Relaxed structures from a DFT study of the hcp Ru(0001) / one sheet of 2H-TaS2 / hcp Ru(0001) junction

They can include metastable forms and reference structures, such as a clean host or a free molecule. Learned potentials proposed many of the starting structures, and made any amorphous part.

The stack (Ru130S18Ta9), relaxed in r2SCAN+rVV10 under constraints:
157
Lattice="9.8476 0 0 -4.9238 8.5283 0 0 0 38" pbc="T T F"
Ru 5.681 0.219 6.5
Ru 3.03 0.875 6.5
Ru 0.379 1.531 6.5
Ru 7.575 2.187 6.5
Ru 4.924 2.843 6.5
Ru 2.273 3.499 6.5
Ru -0.379 4.155 6.5
Ru 6.818 4.811 6.5
Ru 4.166 5.467 6.5
Ru 1.515 6.123 6.5
Ru -1.136 6.779 6.5
Ru -3.788 7.435 6.5
Ru 3.409 8.091 6.5
Ru 0 0 8.612
Ru 7.196 0.656 8.612
Ru 4.545 1.312 8.612
Ru 1.894 1.968 8.612
Ru -0.758 2.624 8.612
Ru 6.439 3.28 8.612
Ru 3.788 3.936 8.612
Ru 1.136 4.592 8.612
Ru -1.515 5.248 8.612
Ru 5.681 5.904 8.612
Ru 3.03 6.56 8.612
Ru 0.379 7.216 8.612
Ru -2.273 7.872 8.612
Ru 5.682 0.213 10.725
Ru 3.029 0.879 10.723
Ru 0.368 1.533 10.727
Ru 7.57 2.186 10.724
Ru 4.922 2.844 10.722
Ru 2.264 3.501 10.725
Ru -0.385 4.157 10.728
Ru 6.82 4.817 10.725
Ru 4.167 5.467 10.723
Ru 1.514 6.12 10.727
Ru -1.135 6.783 10.728
Ru -3.783 7.444 10.727
Ru 3.41 8.082 10.727
Ru 9.846 0 12.841
Ru 7.197 0.648 12.841
Ru 1.885 1.97 12.84
Ru 3.786 3.934 12.849
Ru 5.685 5.91 12.84
Ru 4.546 1.313 12.85
Ru -0.768 2.628 12.855
Ru 6.435 3.282 12.85
Ru 1.131 4.595 12.866
Ru -1.513 5.25 12.867
Ru 3.029 6.55 12.855
Ru 0.377 7.213 12.868
Ru -2.266 7.879 12.856
Ru 5.685 0.177 14.883
Ru 3.032 0.939 14.877
Ru 0.331 1.544 14.881
Ru 7.517 2.156 14.876
Ru 4.921 2.844 14.853
Ru 2.231 3.518 14.88
Ru -0.412 4.167 14.919
Ru 6.849 4.836 14.882
Ru 4.218 5.434 14.875
Ru 1.519 6.09 14.92
Ru -1.113 6.801 14.921
Ru -3.755 7.468 14.881
Ru 3.42 8.045 14.881
S 1.698 4.633 16.991
S -1.748 4.74 16.99
S 0.065 7.671 16.991
S 3.284 1.834 17.143
S 6.622 1.916 17.143
S 4.881 4.766 17.14
S 0.016 1.805 17.184
S -3.359 7.61 17.182
S 3.355 7.631 17.183
Ta -0.025 3.802 18.558
Ta -1.609 6.647 18.558
Ta 1.647 6.596 18.558
Ta 4.935 0.948 18.722
Ta 3.289 3.779 18.722
Ta 6.563 3.789 18.721
Ta 8.201 0.945 18.775
Ta 1.652 0.952 18.774
Ta 4.933 6.62 18.772
S 1.568 4.734 20.152
S -1.597 4.802 20.152
S 0.043 7.507 20.153
S -0.047 2.006 20.283
S 3.215 7.473 20.283
S -3.154 7.565 20.283
S 3.282 1.922 20.355
S 6.546 1.872 20.355
S 4.959 4.724 20.353
Ru 7.221 0.684 22.469
Ru 4.53 1.295 22.464
Ru 1.924 1.927 22.468
Ru -0.683 2.588 22.506
Ru 6.466 3.255 22.465
Ru 3.799 3.951 22.463
Ru 1.17 4.613 22.475
Ru -1.495 5.203 22.475
Ru 5.649 5.891 22.468
Ru 3.026 6.624 22.504
Ru 0.348 7.216 22.475
Ru -2.322 7.819 22.505
Ru -4.916 8.519 22.529
Ru 5.693 0.214 24.506
Ru 3.048 0.862 24.509
Ru 0.401 1.521 24.535
Ru 7.582 2.191 24.51
Ru 4.931 2.835 24.493
Ru 2.28 3.485 24.506
Ru -0.362 4.15 24.527
Ru 6.819 4.805 24.506
Ru 4.164 5.453 24.508
Ru 1.516 6.121 24.527
Ru -1.131 6.762 24.527
Ru -3.789 7.414 24.534
Ru 3.41 8.097 24.534
Ru 7.202 0.654 26.646
Ru 4.555 1.303 26.642
Ru 1.908 1.958 26.646
Ru -0.745 2.619 26.645
Ru 6.445 3.274 26.642
Ru 3.793 3.925 26.642
Ru 1.149 4.585 26.641
Ru -1.509 5.235 26.641
Ru 5.684 5.89 26.646
Ru 3.033 6.553 26.644
Ru 0.384 7.211 26.642
Ru -2.264 7.858 26.644
Ru -4.916 8.52 26.653
Ru 5.687 0.211 28.758
Ru 3.036 0.867 28.758
Ru 0.385 1.523 28.758
Ru 7.581 2.179 28.758
Ru 4.93 2.835 28.758
Ru 2.278 3.491 28.758
Ru -0.373 4.147 28.758
Ru 6.823 4.803 28.758
Ru 4.172 5.459 28.758
Ru 1.521 6.115 28.758
Ru -1.13 6.771 28.758
Ru -3.782 7.427 28.758
Ru 3.415 8.083 28.758
Ru 7.202 0.648 30.869
Ru 4.551 1.304 30.869
Ru 1.9 1.96 30.869
Ru -0.752 2.616 30.869
Ru 6.445 3.272 30.869
Ru 3.793 3.928 30.869
Ru 1.142 4.584 30.869
Ru -1.509 5.24 30.869
Ru 5.687 5.896 30.869
Ru 3.036 6.552 30.869
Ru 0.385 7.208 30.869
Ru -2.267 7.864 30.869
Ru -4.918 8.52 30.869

The stack (Ru130S18Ta9), relaxed in r2SCAN+rVV10 under constraints:
157
Lattice="9.8476 0 0 -4.9238 8.5283 0 0 0 38" pbc="T T F"
Ru 5.681 0.219 6.5
Ru 3.03 0.875 6.5
Ru 0.379 1.531 6.5
Ru 7.575 2.187 6.5
Ru 4.924 2.843 6.5
Ru 2.273 3.499 6.5
Ru -0.379 4.155 6.5
Ru 6.818 4.811 6.5
Ru 4.166 5.467 6.5
Ru 1.515 6.123 6.5
Ru -1.136 6.779 6.5
Ru -3.788 7.435 6.5
Ru 3.409 8.091 6.5
Ru 0 0 8.612
Ru 7.196 0.656 8.612
Ru 4.545 1.312 8.612
Ru 1.894 1.968 8.612
Ru -0.758 2.624 8.612
Ru 6.439 3.28 8.612
Ru 3.788 3.936 8.612
Ru 1.136 4.592 8.612
Ru -1.515 5.248 8.612
Ru 5.681 5.904 8.612
Ru 3.03 6.56 8.612
Ru 0.379 7.216 8.612
Ru -2.273 7.872 8.612
Ru 5.686 0.227 10.727
Ru 3.031 0.866 10.726
Ru 0.38 1.526 10.725
Ru 7.574 2.191 10.723
Ru 4.913 2.846 10.726
Ru 2.268 3.498 10.724
Ru -0.38 4.156 10.723
Ru 6.81 4.813 10.725
Ru 4.16 5.469 10.728
Ru 1.517 6.129 10.725
Ru -1.136 6.779 10.723
Ru -3.788 7.432 10.727
Ru 3.41 8.095 10.728
Ru 4.544 1.312 12.84
Ru 1.894 1.96 12.841
Ru 6.431 3.283 12.841
Ru -1.518 5.246 12.85
Ru 0.383 7.221 12.84
Ru 7.203 0.663 12.855
Ru -0.756 2.624 12.851
Ru 3.777 3.94 12.854
Ru 1.133 4.594 12.851
Ru 5.677 5.906 12.866
Ru 3.031 6.563 12.867
Ru -2.273 7.863 12.854
Ru 4.923 8.525 12.868
Ru 5.715 0.251 14.879
Ru 3.04 0.829 14.879
Ru 0.383 1.489 14.886
Ru 7.577 2.251 14.877
Ru 4.877 2.858 14.879
Ru 2.215 3.47 14.875
Ru -0.381 4.157 14.854
Ru 6.775 4.83 14.883
Ru 4.131 5.481 14.917
Ru 1.548 6.149 14.883
Ru -1.086 6.746 14.875
Ru -3.784 7.4 14.919
Ru 3.435 8.115 14.919
S 9.532 0.446 17.001
S 6.237 5.944 17.004
S 2.798 6.052 17.002
S 7.832 3.142 17.142
S 1.317 3.232 17.14
S -0.429 6.071 17.138
S 2.969 0.413 17.178
S 6.11 0.389 17.178
S 4.561 3.12 17.179
Ta 4.519 5.103 18.575
Ta -3.65 7.912 18.574
Ta 2.926 7.96 18.573
Ta -0.364 2.261 18.723
Ta -2.016 5.082 18.726
Ta 1.252 5.103 18.722
Ta 2.901 2.26 18.762
Ta 6.196 2.256 18.762
Ta -0.379 7.932 18.759
S 9.519 0.293 20.157
S 6.109 6.034 20.159
S 2.935 6.118 20.157
S 2.856 0.274 20.294
S 6.287 0.356 20.29
S 4.5 3.289 20.294
S 1.268 3.189 20.354
S 7.821 3.203 20.356
S -0.366 6.055 20.354
Ru 9.793 0.004 22.481
Ru 7.138 0.609 22.514
Ru 4.536 1.297 22.53
Ru 1.847 1.968 22.482
Ru -0.802 2.63 22.474
Ru 6.461 3.293 22.479
Ru 3.832 3.897 22.515
Ru 1.129 4.534 22.474
Ru -1.487 5.253 22.471
Ru 5.713 5.923 22.481
Ru 3.032 6.497 22.481
Ru 0.379 7.159 22.48
Ru -2.283 7.916 22.514
Ru 1.496 0.427 24.531
Ru 8.699 1.08 24.527
Ru 6.049 1.74 24.53
Ru 3.397 2.384 24.531
Ru 0.75 3.045 24.517
Ru -1.903 3.703 24.515
Ru 5.305 4.365 24.531
Ru 2.644 5.01 24.528
Ru -0.007 5.671 24.515
Ru -2.655 6.329 24.526
Ru 4.538 6.983 24.525
Ru 1.887 7.625 24.531
Ru -0.758 8.293 24.53
Ru 5.677 5.899 26.649
Ru 3.028 6.538 26.65
Ru 4.907 8.512 26.65
Ru 7.186 0.639 26.654
Ru 4.537 1.298 26.658
Ru 1.88 1.953 26.653
Ru -0.77 2.611 26.652
Ru 6.434 3.271 26.653
Ru 3.783 3.922 26.654
Ru 1.129 4.574 26.652
Ru -1.52 5.236 26.652
Ru 0.374 7.197 26.653
Ru -2.282 7.861 26.654
Ru 1.509 0.422 28.766
Ru 8.705 1.078 28.766
Ru 6.054 1.734 28.766
Ru 3.403 2.39 28.766
Ru 0.752 3.046 28.766
Ru -1.9 3.702 28.766
Ru 5.297 4.358 28.766
Ru 2.645 5.014 28.766
Ru -0.006 5.67 28.766
Ru -2.657 6.326 28.766
Ru 4.539 6.982 28.766
Ru 1.888 7.638 28.766
Ru -0.763 8.294 28.766
Ru 7.19 0.641 30.878
Ru 4.539 1.297 30.878
Ru 1.888 1.953 30.878
Ru -0.763 2.609 30.878
Ru 6.433 3.265 30.878
Ru 3.782 3.921 30.878
Ru 1.13 4.577 30.878
Ru -1.521 5.233 30.878
Ru 5.675 5.889 30.878
Ru 3.024 6.545 30.878
Ru 0.373 7.201 30.878
Ru -2.279 7.857 30.878
Ru 4.918 8.513 30.878

The stack (Ru130S18Ta9), relaxed in r2SCAN+rVV10 under constraints:
157
Lattice="9.8476 0 0 -4.9238 8.5283 0 0 0 38" pbc="T T F"
Ru 5.681 0.219 6.5
Ru 3.03 0.875 6.5
Ru 0.379 1.531 6.5
Ru 7.575 2.187 6.5
Ru 4.924 2.843 6.5
Ru 2.273 3.499 6.5
Ru -0.379 4.155 6.5
Ru 6.818 4.811 6.5
Ru 4.166 5.467 6.5
Ru 1.515 6.123 6.5
Ru -1.136 6.779 6.5
Ru -3.788 7.435 6.5
Ru 3.409 8.091 6.5
Ru 0 0 8.612
Ru 7.196 0.656 8.612
Ru 4.545 1.312 8.612
Ru 1.894 1.968 8.612
Ru -0.758 2.624 8.612
Ru 6.439 3.28 8.612
Ru 3.788 3.936 8.612
Ru 1.136 4.592 8.612
Ru -1.515 5.248 8.612
Ru 5.681 5.904 8.612
Ru 3.03 6.56 8.612
Ru 0.379 7.216 8.612
Ru -2.273 7.872 8.612
Ru 5.671 0.22 10.725
Ru 3.029 0.876 10.723
Ru 0.376 1.534 10.723
Ru 7.57 2.185 10.725
Ru 4.923 2.849 10.724
Ru 2.275 3.506 10.73
Ru -0.375 4.149 10.726
Ru 6.822 4.808 10.726
Ru 4.167 5.473 10.723
Ru 1.511 6.122 10.727
Ru -1.139 6.772 10.729
Ru -3.789 7.434 10.721
Ru 3.4 8.095 10.727
Ru 9.841 0 12.846
Ru 3.024 6.562 12.843
Ru 0.378 7.213 12.844
Ru -2.276 7.869 12.85
Ru 7.184 0.661 12.854
Ru 4.537 1.318 12.852
Ru 1.899 1.971 12.852
Ru -0.763 2.618 12.856
Ru 6.438 3.282 12.872
Ru 3.794 3.943 12.852
Ru 1.136 4.592 12.851
Ru -1.513 5.232 12.857
Ru 5.69 5.905 12.851
Ru 5.61 0.234 14.878
Ru 3.007 0.871 14.874
Ru 0.41 1.513 14.859
Ru 7.539 2.179 14.92
Ru 4.941 2.875 14.907
Ru 2.331 3.524 14.889
Ru -0.348 4.092 14.897
Ru 6.836 4.781 14.923
Ru 4.194 5.523 14.873
Ru 1.509 6.127 14.899
Ru -1.154 6.722 14.874
Ru -3.795 7.451 14.859
Ru 3.355 8.134 14.875
S 1.468 0.589 16.985
S 6.377 3.348 16.972
S 4.844 0.492 17.117
S 8.037 0.465 17.099
S 4.669 6.146 17.111
S -1.718 6.237 17.117
S 3.005 3.389 17.175
S -0.182 3.456 17.187
S 1.484 6.193 17.255
Ta 4.745 2.417 18.637
Ta 8.015 2.428 18.646
Ta 6.385 5.248 18.592
Ta -1.802 8.13 18.632
Ta 4.783 8.113 18.621
Ta 1.435 2.422 18.753
Ta 3.098 5.234 18.807
Ta -0.168 5.284 18.81
Ta 1.502 8.106 18.756
S 1.496 0.473 20.192
S 6.329 3.396 20.23
S -1.911 6.245 20.2
S 4.813 6.262 20.198
S 4.748 0.497 20.273
S 8.14 0.568 20.255
S 3.13 3.262 20.349
S -0.276 3.363 20.359
S 1.511 6.256 20.417
Ru 1.76 0.22 22.503
Ru 8.943 0.827 22.512
Ru 6.34 1.514 22.527
Ru 3.649 2.192 22.496
Ru 1.003 2.839 22.474
Ru -1.574 3.505 22.495
Ru 5.639 4.103 22.501
Ru 2.936 4.762 22.456
Ru 0.313 5.472 22.465
Ru -2.33 6.135 22.5
Ru 4.849 6.711 22.495
Ru 2.189 7.382 22.491
Ru -0.471 8.135 22.512
Ru 3.309 0.641 24.542
Ru 0.657 1.298 24.534
Ru 7.856 1.955 24.532
Ru 5.207 2.605 24.53
Ru 2.553 3.266 24.514
Ru -0.093 3.918 24.518
Ru 7.108 4.577 24.536
Ru 4.453 5.22 24.521
Ru 1.802 5.885 24.512
Ru -0.845 6.548 24.529
Ru -3.503 7.198 24.539
Ru 3.697 7.843 24.539
Ru 1.046 8.511 24.531
Ru 1.791 0.203 26.655
Ru 8.992 0.855 26.657
Ru 6.345 1.513 26.659
Ru 3.687 2.172 26.656
Ru 1.038 2.827 26.655
Ru -1.607 3.487 26.657
Ru 5.589 4.137 26.657
Ru 2.937 4.79 26.654
Ru 0.289 5.453 26.653
Ru -2.361 6.112 26.654
Ru 4.834 6.752 26.655
Ru 2.181 7.412 26.656
Ru -0.472 8.077 26.66
Ru 3.316 0.638 28.77
Ru 0.665 1.294 28.77
Ru 7.861 1.95 28.77
Ru 5.21 2.606 28.77
Ru 2.559 3.262 28.77
Ru -0.093 3.918 28.77
Ru 7.104 4.574 28.77
Ru 4.452 5.23 28.77
Ru 1.801 5.886 28.77
Ru -0.85 6.542 28.77
Ru -3.501 7.198 28.77
Ru 3.695 7.854 28.77
Ru 1.044 8.51 28.77
Ru 1.801 0.201 30.881
Ru 8.998 0.857 30.881
Ru 6.346 1.513 30.881
Ru 3.695 2.169 30.881
Ru 1.044 2.825 30.881
Ru -1.608 3.481 30.881
Ru 5.589 4.137 30.881
Ru 2.937 4.793 30.881
Ru 0.286 5.449 30.881
Ru -2.365 6.105 30.881
Ru 4.831 6.761 30.881
Ru 2.18 7.417 30.881
Ru -0.471 8.073 30.881

The stack (Ru129S18Ta9), relaxed in r2SCAN+rVV10 under constraints:
156
Lattice="9.8476 0 0 -4.9238 8.5283 0 0 0 38" pbc="T T F"
Ru 5.681 0.219 6.5
Ru 3.03 0.875 6.5
Ru 0.379 1.531 6.5
Ru 7.575 2.187 6.5
Ru 4.924 2.843 6.5
Ru 2.273 3.499 6.5
Ru -0.379 4.155 6.5
Ru 6.818 4.811 6.5
Ru 4.166 5.467 6.5
Ru 1.515 6.123 6.5
Ru -1.136 6.779 6.5
Ru -3.788 7.435 6.5
Ru 3.409 8.091 6.5
Ru 0 0 8.612
Ru 7.196 0.656 8.612
Ru 4.545 1.312 8.612
Ru 1.894 1.968 8.612
Ru -0.758 2.624 8.612
Ru 6.439 3.28 8.612
Ru 3.788 3.936 8.612
Ru 1.136 4.592 8.612
Ru -1.515 5.248 8.612
Ru 5.681 5.904 8.612
Ru 3.03 6.56 8.612
Ru 0.379 7.216 8.612
Ru -2.273 7.872 8.612
Ru 5.684 0.224 10.725
Ru 3.03 0.875 10.723
Ru 0.378 1.528 10.727
Ru 7.576 2.191 10.728
Ru 4.928 2.852 10.727
Ru 2.274 3.49 10.727
Ru -0.378 4.149 10.725
Ru 6.816 4.815 10.723
Ru 4.155 5.469 10.727
Ru 1.51 6.122 10.724
Ru -1.138 6.78 10.722
Ru -3.796 7.437 10.725
Ru 3.403 8.093 10.728
Ru 4.549 1.318 12.841
Ru 3.786 3.936 12.842
Ru 1.137 4.583 12.841
Ru -1.513 5.249 12.85
Ru 5.672 5.905 12.841
Ru 0.375 7.218 12.849
Ru -2.274 7.869 12.848
Ru 9.843 0.002 12.866
Ru 7.198 0.658 12.866
Ru 1.893 1.958 12.855
Ru -0.76 2.621 12.867
Ru 6.445 3.287 12.856
Ru 3.019 6.564 12.855
Ru 5.713 0.244 14.882
Ru 3.082 0.842 14.875
Ru 0.383 1.498 14.92
Ru 7.598 2.209 14.921
Ru 4.956 2.876 14.882
Ru 2.284 3.454 14.883
Ru -0.375 4.114 14.884
Ru 6.819 4.876 14.876
Ru 4.119 5.479 14.882
Ru 1.457 6.092 14.875
Ru -1.139 6.781 14.853
Ru -3.828 7.453 14.88
Ru 3.376 8.103 14.919
S 0.561 0.043 16.986
S 6.966 0.143 16.985
S -1.076 3.074 16.984
S 3.746 0.18 17.138
S -2.786 5.765 17.142
S 0.568 5.845 17.142
S 2.223 3.046 17.187
S 5.342 3.016 17.188
S 3.808 5.732 17.189
Ta 0.514 2.01 18.554
Ta 7.093 2.053 18.555
Ta 3.767 7.729 18.556
Ta -1.13 4.88 18.712
Ta -2.772 7.718 18.712
Ta 0.507 7.722 18.713
Ta 3.791 2.034 18.787
Ta 2.15 4.88 18.789
Ta 5.434 4.878 18.789
S 0.433 0.149 20.134
S 7.12 0.202 20.134
S -1.102 2.912 20.134
S 3.826 0.125 20.337
S 2.067 2.889 20.298
S 5.554 2.957 20.299
S 0.477 5.803 20.338
S -2.777 5.864 20.337
S 3.753 5.944 20.3
Ru 0.052 0.061 22.445
Ru 7.236 0.58 22.445
Ru 4.523 1.309 22.402
Ru -0.831 2.628 22.444
Ru 1.157 4.612 22.405
Ru -1.505 5.213 22.401
Ru 5.701 5.875 22.403
Ru 0.411 7.231 22.401
Ru -2.296 7.881 22.402
Ru 1.882 2.026 22.479
Ru 6.4 3.23 22.48
Ru 3.098 6.541 22.481
Ru 3.033 0.87 24.446
Ru 6.826 4.806 24.446
Ru 1.521 6.123 24.447
Ru -1.131 6.776 24.432
Ru 5.681 0.215 24.456
Ru 0.365 1.547 24.498
Ru 7.573 2.157 24.497
Ru 4.889 2.863 24.471
Ru 2.32 3.517 24.472
Ru -0.37 4.156 24.457
Ru 4.171 5.418 24.472
Ru -3.779 7.426 24.456
Ru 3.441 8.095 24.498
Ru 7.195 0.641 26.587
Ru 4.543 1.312 26.591
Ru 1.9 1.97 26.59
Ru -0.759 2.63 26.587
Ru 6.44 3.273 26.591
Ru 3.793 3.933 26.587
Ru 1.149 4.593 26.591
Ru -1.508 5.243 26.579
Ru 5.687 5.891 26.591
Ru 3.041 6.553 26.591
Ru 0.384 7.213 26.578
Ru -2.268 7.868 26.578
Ru -4.905 8.526 26.587
Ru 5.686 0.215 28.699
Ru 3.034 0.871 28.699
Ru 0.383 1.527 28.699
Ru 7.579 2.183 28.699
Ru 4.928 2.839 28.699
Ru 2.277 3.495 28.699
Ru -0.375 4.151 28.699
Ru 6.822 4.807 28.699
Ru 4.171 5.463 28.699
Ru 1.519 6.12 28.699
Ru -1.132 6.776 28.699
Ru -3.783 7.432 28.699
Ru 3.413 8.088 28.699
Ru 7.201 0.653 30.811
Ru 4.549 1.309 30.811
Ru 1.898 1.965 30.811
Ru -0.753 2.621 30.811
Ru 6.443 3.277 30.811
Ru 3.792 3.933 30.811
Ru 1.14 4.589 30.811
Ru -1.511 5.245 30.811
Ru 5.686 5.901 30.811
Ru 3.034 6.557 30.811
Ru 0.383 7.213 30.811
Ru -2.268 7.869 30.811
Ru -4.92 8.525 30.811

One of the parted halves (Ru65S18Ta9), relaxed in r2SCAN+rVV10 with the first 26 atoms held:
92
Lattice="9.8476 0 0 -4.9238 8.5283 0 0 0 38" pbc="T T F"
Ru 5.681 0.219 6.5
Ru 3.03 0.875 6.5
Ru 0.379 1.531 6.5
Ru 7.575 2.187 6.5
Ru 4.924 2.843 6.5
Ru 2.273 3.499 6.5
Ru -0.379 4.155 6.5
Ru 6.818 4.811 6.5
Ru 4.166 5.467 6.5
Ru 1.515 6.123 6.5
Ru -1.136 6.779 6.5
Ru -3.788 7.435 6.5
Ru 3.409 8.091 6.5
Ru 0 0 8.612
Ru 7.196 0.656 8.612
Ru 4.545 1.312 8.612
Ru 1.894 1.968 8.612
Ru -0.758 2.624 8.612
Ru 6.439 3.28 8.612
Ru 3.788 3.936 8.612
Ru 1.136 4.592 8.612
Ru -1.515 5.248 8.612
Ru 5.681 5.904 8.612
Ru 3.03 6.56 8.612
Ru 0.379 7.216 8.612
Ru -2.273 7.872 8.612
Ru 5.682 0.212 10.727
Ru 3.029 0.878 10.724
Ru 0.368 1.533 10.723
Ru 7.572 2.187 10.725
Ru 4.922 2.844 10.724
Ru 2.263 3.502 10.727
Ru -0.384 4.161 10.727
Ru 6.822 4.818 10.727
Ru 4.166 5.468 10.724
Ru 1.511 6.119 10.727
Ru -1.132 6.781 10.727
Ru -3.783 7.444 10.724
Ru 3.411 8.082 10.723
Ru -0.001 0 12.834
Ru 7.196 0.647 12.837
Ru 4.548 1.31 12.849
Ru 1.885 1.972 12.837
Ru -0.76 2.632 12.848
Ru 6.437 3.285 12.849
Ru 3.782 3.934 12.848
Ru 5.687 5.909 12.836
Ru 3.022 6.555 12.848
Ru -2.266 7.87 12.848
Ru 1.133 4.598 12.873
Ru -1.511 5.248 12.874
Ru 0.374 7.212 12.875
Ru 4.921 2.844 14.849
Ru 5.687 0.195 14.898
Ru 3.029 0.931 14.861
Ru 0.332 1.543 14.873
Ru 7.526 2.159 14.86
Ru 2.245 3.508 14.895
Ru -0.412 4.155 14.941
Ru 6.835 4.831 14.895
Ru 4.213 5.441 14.86
Ru 1.532 6.096 14.941
Ru -1.123 6.808 14.941
Ru -3.756 7.468 14.872
Ru 3.42 8.048 14.873
S -1.706 4.749 16.973
S 1.662 4.674 16.973
S 0.043 7.627 16.974
S 3.283 1.827 17.064
S 6.623 1.927 17.063
S 4.867 4.769 17.061
S 0.035 1.831 17.159
S -3.355 7.58 17.159
S 3.319 7.643 17.159
Ta 4.937 0.947 18.633
Ta -0.014 3.817 18.579
Ta 3.276 3.779 18.633
Ta 6.558 3.8 18.634
Ta -1.611 6.629 18.579
Ta 1.624 6.606 18.579
Ta 1.672 0.948 18.721
Ta 8.19 0.973 18.721
Ta 4.909 6.604 18.72
S 1.625 4.73 20.147
S -1.639 4.753 20.148
S 0.013 7.568 20.147
S 0.011 1.944 20.218
S 3.324 1.899 20.215
S 6.54 1.928 20.216
S 4.907 4.698 20.215
S -3.246 7.546 20.217
S 3.235 7.564 20.218

One of the parted halves (Ru65), relaxed in r2SCAN+rVV10 with the first 26 atoms held:
65
Lattice="9.8476 0 0 -4.9238 8.5283 0 0 0 38" pbc="T T F"
Ru 5.687 0.211 28.758
Ru 3.036 0.867 28.758
Ru 0.385 1.523 28.758
Ru 7.581 2.179 28.758
Ru 4.93 2.835 28.758
Ru 2.278 3.491 28.758
Ru -0.373 4.147 28.758
Ru 6.823 4.803 28.758
Ru 4.172 5.459 28.758
Ru 1.521 6.115 28.758
Ru -1.13 6.771 28.758
Ru -3.782 7.427 28.758
Ru 3.415 8.083 28.758
Ru 7.202 0.648 30.869
Ru 4.551 1.304 30.869
Ru 1.9 1.96 30.869
Ru -0.752 2.616 30.869
Ru 6.445 3.272 30.869
Ru 3.793 3.928 30.869
Ru 1.142 4.584 30.869
Ru -1.509 5.24 30.869
Ru 5.687 5.896 30.869
Ru 3.036 6.552 30.869
Ru 0.385 7.208 30.869
Ru -2.267 7.864 30.869
Ru -4.918 8.52 30.869
Ru 7.204 0.645 22.486
Ru 4.552 1.303 22.486
Ru 1.901 1.956 22.485
Ru -0.751 2.615 22.485
Ru 6.447 3.271 22.486
Ru 3.794 3.925 22.485
Ru 1.144 4.584 22.486
Ru -1.508 5.236 22.485
Ru 5.687 5.895 22.486
Ru 3.037 6.55 22.486
Ru 0.385 7.206 22.485
Ru -2.264 7.863 22.486
Ru -4.916 8.519 22.485
Ru 5.688 0.21 24.515
Ru 3.036 0.866 24.514
Ru 0.385 1.522 24.515
Ru 7.582 2.178 24.514
Ru 4.93 2.834 24.516
Ru 2.279 3.49 24.515
Ru -0.372 4.146 24.515
Ru 6.824 4.802 24.515
Ru 4.173 5.458 24.514
Ru 1.521 6.114 24.515
Ru -1.13 6.77 24.515
Ru -3.781 7.426 24.515
Ru 3.416 8.082 24.515
Ru 7.205 0.648 26.645
Ru 4.554 1.304 26.644
Ru 1.903 1.96 26.645
Ru -0.749 2.616 26.644
Ru 6.448 3.272 26.644
Ru 3.796 3.928 26.644
Ru 1.145 4.584 26.645
Ru -1.506 5.24 26.644
Ru 5.69 5.896 26.645
Ru 3.039 6.552 26.644
Ru 0.388 7.208 26.644
Ru -2.264 7.864 26.644
Ru -4.915 8.52 26.644
